Relaxed structures from a DFT study of CHNH adsorbed on Mo(111)

They can include metastable forms and reference structures, such as a clean host or a free molecule. Learned potentials proposed many of the starting structures, and made any amorphous part.

A slab (CH2Mo84N), relaxed in rev-vdW-DF2 with the first 42 atoms held:
88
Lattice="11.7814 0 0 -5.8907 10.203 0 0 0 25" pbc="T T F"
Mo 9.257 0.486 6
Mo 1.683 1.943 6
Mo 5.891 3.401 6
Mo -1.683 4.859 6
Mo 2.525 6.316 6
Mo 6.732 7.774 6
Mo -0.841 9.231 6
Mo 6.732 0.972 6.909
Mo -0.841 2.429 6.909
Mo 3.366 3.887 6.909
Mo 7.574 5.344 6.909
Mo 0 6.802 6.909
Mo 4.208 8.26 6.909
Mo -3.366 9.717 6.909
Mo 0 0 7.818
Mo 4.208 1.458 7.818
Mo 8.415 2.915 7.818
Mo 0.842 4.373 7.818
Mo 5.049 5.83 7.818
Mo -2.525 7.288 7.818
Mo 1.683 8.745 7.818
Mo 9.257 0.486 8.727
Mo 1.683 1.943 8.727
Mo 5.891 3.401 8.727
Mo -1.683 4.859 8.727
Mo 2.525 6.316 8.727
Mo 6.732 7.774 8.727
Mo -0.841 9.231 8.727
Mo 6.732 0.972 9.636
Mo -0.841 2.429 9.636
Mo 3.366 3.887 9.636
Mo 7.574 5.344 9.636
Mo 0 6.802 9.636
Mo 4.208 8.26 9.636
Mo -3.366 9.717 9.636
Mo 0 0 10.545
Mo 4.208 1.458 10.545
Mo 8.415 2.915 10.545
Mo 0.842 4.373 10.545
Mo 5.049 5.83 10.545
Mo -2.525 7.288 10.545
Mo 1.683 8.745 10.545
Mo 9.255 0.485 11.464
Mo 1.683 1.943 11.464
Mo 5.889 3.402 11.467
Mo -1.681 4.859 11.465
Mo 2.526 6.316 11.468
Mo 6.732 7.773 11.47
Mo -0.844 9.232 11.463
Mo 6.728 0.961 12.39
Mo -0.84 2.417 12.392
Mo 3.365 3.885 12.395
Mo 7.574 5.339 12.396
Mo 0 6.804 12.406
Mo 4.207 8.251 12.36
Mo -3.375 9.718 12.403
Mo 4.203 1.457 13.29
Mo 8.409 2.913 13.293
Mo 0.826 4.374 13.296
Mo 5.04 5.849 13.301
Mo -2.523 7.29 13.296
Mo 1.697 8.739 13.301
Mo 5.875 10.185 13.296
Mo 9.25 0.478 14.219
Mo 1.677 1.946 14.269
Mo 5.878 3.404 14.285
Mo -1.689 4.856 14.282
Mo 2.5 6.318 14.256
Mo 6.736 7.789 14.253
Mo -0.852 9.229 14.268
Mo 6.734 0.945 15.017
Mo -0.849 2.394 15.023
Mo 3.35 3.896 15.018
Mo 7.575 5.353 15.02
Mo 0.008 6.821 15.04
Mo -3.387 9.729 15.029
Mo 4.203 8.246 15.083
Mo 4.194 1.453 15.739
Mo 8.397 2.907 15.735
Mo 0.837 4.354 15.741
Mo -2.52 7.275 15.745
Mo 5.082 5.748 15.753
Mo 1.677 8.803 15.826
Mo 11.698 0.029 15.85
N 3.325 8.622 17.177
C 4.633 9.057 17.183
H 3.152 7.872 17.865
H 5.241 8.589 17.985

A slab (CH2Mo84N), relaxed in rev-vdW-DF2 with the first 42 atoms held:
88
Lattice="11.7814 0 0 -5.8907 10.203 0 0 0 25" pbc="T T F"
Mo 9.257 0.486 6
Mo 1.683 1.943 6
Mo 5.891 3.401 6
Mo -1.683 4.859 6
Mo 2.525 6.316 6
Mo 6.732 7.774 6
Mo -0.841 9.231 6
Mo 6.732 0.972 6.909
Mo -0.841 2.429 6.909
Mo 3.366 3.887 6.909
Mo 7.574 5.344 6.909
Mo 0 6.802 6.909
Mo 4.208 8.26 6.909
Mo -3.366 9.717 6.909
Mo 0 0 7.818
Mo 4.208 1.458 7.818
Mo 8.415 2.915 7.818
Mo 0.842 4.373 7.818
Mo 5.049 5.83 7.818
Mo -2.525 7.288 7.818
Mo 1.683 8.745 7.818
Mo 9.257 0.486 8.727
Mo 1.683 1.943 8.727
Mo 5.891 3.401 8.727
Mo -1.683 4.859 8.727
Mo 2.525 6.316 8.727
Mo 6.732 7.774 8.727
Mo -0.841 9.231 8.727
Mo 6.732 0.972 9.636
Mo -0.841 2.429 9.636
Mo 3.366 3.887 9.636
Mo 7.574 5.344 9.636
Mo 0 6.802 9.636
Mo 4.208 8.26 9.636
Mo -3.366 9.717 9.636
Mo 0 0 10.545
Mo 4.208 1.458 10.545
Mo 8.415 2.915 10.545
Mo 0.842 4.373 10.545
Mo 5.049 5.83 10.545
Mo -2.525 7.288 10.545
Mo 1.683 8.745 10.545
Mo 1.682 1.946 11.428
Mo 9.257 0.489 11.47
Mo 5.888 3.401 11.463
Mo -1.677 4.853 11.47
Mo 2.524 6.317 11.466
Mo 6.729 7.776 11.463
Mo -0.84 9.229 11.47
Mo 6.737 0.967 12.404
Mo -0.845 2.427 12.396
Mo 3.36 3.884 12.395
Mo 7.57 5.337 12.398
Mo -0.007 6.797 12.408
Mo 4.207 8.258 12.407
Mo -3.368 9.713 12.389
Mo -0.001 0.018 13.304
Mo 4.208 1.458 13.282
Mo 8.411 2.91 13.301
Mo 0.837 4.361 13.302
Mo 5.033 5.832 13.298
Mo -2.527 7.284 13.294
Mo 1.681 8.738 13.303
Mo 1.708 1.928 14.201
Mo 9.261 0.471 14.287
Mo 5.877 3.389 14.28
Mo -1.691 4.856 14.29
Mo 2.499 6.328 14.281
Mo 6.708 7.767 14.275
Mo -0.843 9.244 14.291
Mo 6.723 0.961 15.036
Mo 7.56 5.34 15.018
Mo -0.016 6.798 15.039
Mo 4.221 8.277 15.046
Mo -3.373 9.645 15.013
Mo -0.933 2.424 15.094
Mo 3.373 3.948 15.057
Mo 4.13 1.451 15.741
Mo 0.071 0.094 15.77
Mo 8.352 2.921 15.77
Mo 0.852 4.278 15.767
Mo 5.038 5.853 15.76
Mo -2.538 7.26 15.757
Mo 1.677 8.735 15.752
C 1.919 2.325 16.325
N 0.539 2.219 16.78
H 2.629 2.076 17.181
H 0.392 2.282 17.799

A slab (CH2Mo84N), relaxed in rev-vdW-DF2 with the first 42 atoms held:
88
Lattice="11.7814 0 0 -5.8907 10.203 0 0 0 25" pbc="T T F"
Mo 9.257 0.486 6
Mo 1.683 1.943 6
Mo 5.891 3.401 6
Mo -1.683 4.859 6
Mo 2.525 6.316 6
Mo 6.732 7.774 6
Mo -0.841 9.231 6
Mo 6.732 0.972 6.909
Mo -0.841 2.429 6.909
Mo 3.366 3.887 6.909
Mo 7.574 5.344 6.909
Mo 0 6.802 6.909
Mo 4.208 8.26 6.909
Mo -3.366 9.717 6.909
Mo 0 0 7.818
Mo 4.208 1.458 7.818
Mo 8.415 2.915 7.818
Mo 0.842 4.373 7.818
Mo 5.049 5.83 7.818
Mo -2.525 7.288 7.818
Mo 1.683 8.745 7.818
Mo 9.257 0.486 8.727
Mo 1.683 1.943 8.727
Mo 5.891 3.401 8.727
Mo -1.683 4.859 8.727
Mo 2.525 6.316 8.727
Mo 6.732 7.774 8.727
Mo -0.841 9.231 8.727
Mo 6.732 0.972 9.636
Mo -0.841 2.429 9.636
Mo 3.366 3.887 9.636
Mo 7.574 5.344 9.636
Mo 0 6.802 9.636
Mo 4.208 8.26 9.636
Mo -3.366 9.717 9.636
Mo 0 0 10.545
Mo 4.208 1.458 10.545
Mo 8.415 2.915 10.545
Mo 0.842 4.373 10.545
Mo 5.049 5.83 10.545
Mo -2.525 7.288 10.545
Mo 1.683 8.745 10.545
Mo 9.255 0.483 11.458
Mo 1.688 1.936 11.468
Mo 5.888 3.395 11.46
Mo -1.683 4.863 11.46
Mo 2.523 6.319 11.459
Mo 6.74 7.777 11.469
Mo -0.845 9.232 11.476
Mo 6.715 0.96 12.405
Mo -0.841 2.426 12.385
Mo 3.368 3.882 12.389
Mo 7.574 5.343 12.385
Mo -0.004 6.81 12.405
Mo 4.212 8.258 12.393
Mo -3.363 9.698 12.416
Mo 4.191 1.433 13.307
Mo 8.415 2.911 13.275
Mo 0.845 4.377 13.284
Mo 5.042 5.829 13.279
Mo -2.526 7.301 13.299
Mo 1.679 8.747 13.299
Mo 5.886 10.2 13.299
Mo 9.245 0.489 14.263
Mo 1.688 1.966 14.259
Mo 5.893 3.415 14.259
Mo -1.684 4.86 14.265
Mo 2.529 6.325 14.267
Mo 6.737 7.752 14.303
Mo -0.855 9.239 14.445
Mo 6.756 1.015 15.027
Mo -0.838 2.435 15.002
Mo 3.376 3.888 15.018
Mo 7.563 5.31 15.01
Mo 0.054 6.75 15.03
Mo 4.203 8.255 15.014
Mo -3.529 9.746 15.132
Mo 8.418 2.914 15.745
Mo 5.036 5.828 15.737
Mo 1.708 8.746 15.747
Mo 11.691 0.024 15.771
Mo 4.24 1.543 15.778
Mo 0.822 4.37 15.751
Mo -2.505 7.117 15.782
C -1.778 9.087 16.437
N 3.507 0.006 16.999
H -1.566 8.267 17.222
H -2.816 10.104 17.923

A slab (CH2Mo84N), relaxed in rev-vdW-DF2 with the first 42 atoms held:
88
Lattice="11.7814 0 0 -5.8907 10.203 0 0 0 25" pbc="T T F"
Mo 9.257 0.486 6
Mo 1.683 1.943 6
Mo 5.891 3.401 6
Mo -1.683 4.859 6
Mo 2.525 6.316 6
Mo 6.732 7.774 6
Mo -0.841 9.231 6
Mo 6.732 0.972 6.909
Mo -0.841 2.429 6.909
Mo 3.366 3.887 6.909
Mo 7.574 5.344 6.909
Mo 0 6.802 6.909
Mo 4.208 8.26 6.909
Mo -3.366 9.717 6.909
Mo 0 0 7.818
Mo 4.208 1.458 7.818
Mo 8.415 2.915 7.818
Mo 0.842 4.373 7.818
Mo 5.049 5.83 7.818
Mo -2.525 7.288 7.818
Mo 1.683 8.745 7.818
Mo 9.257 0.486 8.727
Mo 1.683 1.943 8.727
Mo 5.891 3.401 8.727
Mo -1.683 4.859 8.727
Mo 2.525 6.316 8.727
Mo 6.732 7.774 8.727
Mo -0.841 9.231 8.727
Mo 6.732 0.972 9.636
Mo -0.841 2.429 9.636
Mo 3.366 3.887 9.636
Mo 7.574 5.344 9.636
Mo 0 6.802 9.636
Mo 4.208 8.26 9.636
Mo -3.366 9.717 9.636
Mo 0 0 10.545
Mo 4.208 1.458 10.545
Mo 8.415 2.915 10.545
Mo 0.842 4.373 10.545
Mo 5.049 5.83 10.545
Mo -2.525 7.288 10.545
Mo 1.683 8.745 10.545
Mo 9.257 0.485 11.466
Mo 1.683 1.943 11.464
Mo 5.892 3.405 11.466
Mo -1.683 4.86 11.466
Mo 2.527 6.315 11.465
Mo 6.732 7.775 11.47
Mo -0.847 9.231 11.467
Mo 0.007 6.789 12.345
Mo 6.736 0.965 12.387
Mo -0.843 2.424 12.395
Mo 3.364 3.889 12.401
Mo 7.574 5.347 12.405
Mo 4.199 8.258 12.408
Mo -3.37 9.708 12.394
Mo 4.203 1.462 13.292
Mo 8.399 2.913 13.292
Mo 0.837 4.379 13.29
Mo 5.05 5.841 13.298
Mo -2.511 7.282 13.306
Mo 1.659 8.72 13.271
Mo 5.889 10.198 13.294
Mo -0.837 9.239 14.218
Mo 9.238 0.459 14.282
Mo 1.676 1.949 14.282
Mo 5.879 3.412 14.284
Mo -1.708 4.857 14.261
Mo 2.514 6.345 14.283
Mo 6.746 7.768 14.297
Mo 6.73 0.954 15.017
Mo -0.859 2.432 15.009
Mo 3.353 3.905 15.022
Mo 7.575 5.354 15.041
Mo 4.181 8.28 15.042
Mo -3.365 9.719 15.025
Mo -0.013 6.755 15.052
Mo 11.775 0.001 15.743
Mo 4.18 1.475 15.735
Mo 8.403 2.904 15.739
Mo 5.053 5.833 15.745
Mo 0.836 4.319 15.754
Mo -2.533 7.325 15.815
Mo 1.661 8.826 15.864
C -0.421 7.742 16.882
H -1.44 8.002 17.382
N 0.603 8.241 17.582
H 0.403 8.758 18.447
